Relaxed crystal structures

Ca2Mn2C3 (C2/m), relaxed in r2SCAN:
{"group": "C2/m", "cell": {"a": 10.203, "b": 3.454, "c": 6.326, "beta": 124.11}, "sites": [["Ca", "4i", 0.4287, 0, 0.6643], ["Mn", "4i", 0.1991, 0, 0.0815], ["C", "2a", 0, 0, 0], ["C", "4i", 0.2057, 0, 0.7774]]}

Cs2CoSe2 (Ibam), relaxed in r2SCAN:
{"group": "Ibam", "cell": {"a": 7.492, "b": 14.368, "c": 6.581}, "sites": [["Cs", "8j", 0.1668, 0.3523, 0], ["Co", "4a", 0, 0, 0.25], ["Se", "8j", 0.1677, 0.0928, 0]]}

KNi2S2 (I4/mmm), no spin, relaxed in r2SCAN:
{"group": "I4/mmm", "cell": {"a": 3.79, "c": 12.407}, "sites": [["K", "2a", 0, 0, 0], ["Ni", "4d", 0, 0.5, 0.25], ["S", "4e", 0, 0, 0.3458]]}
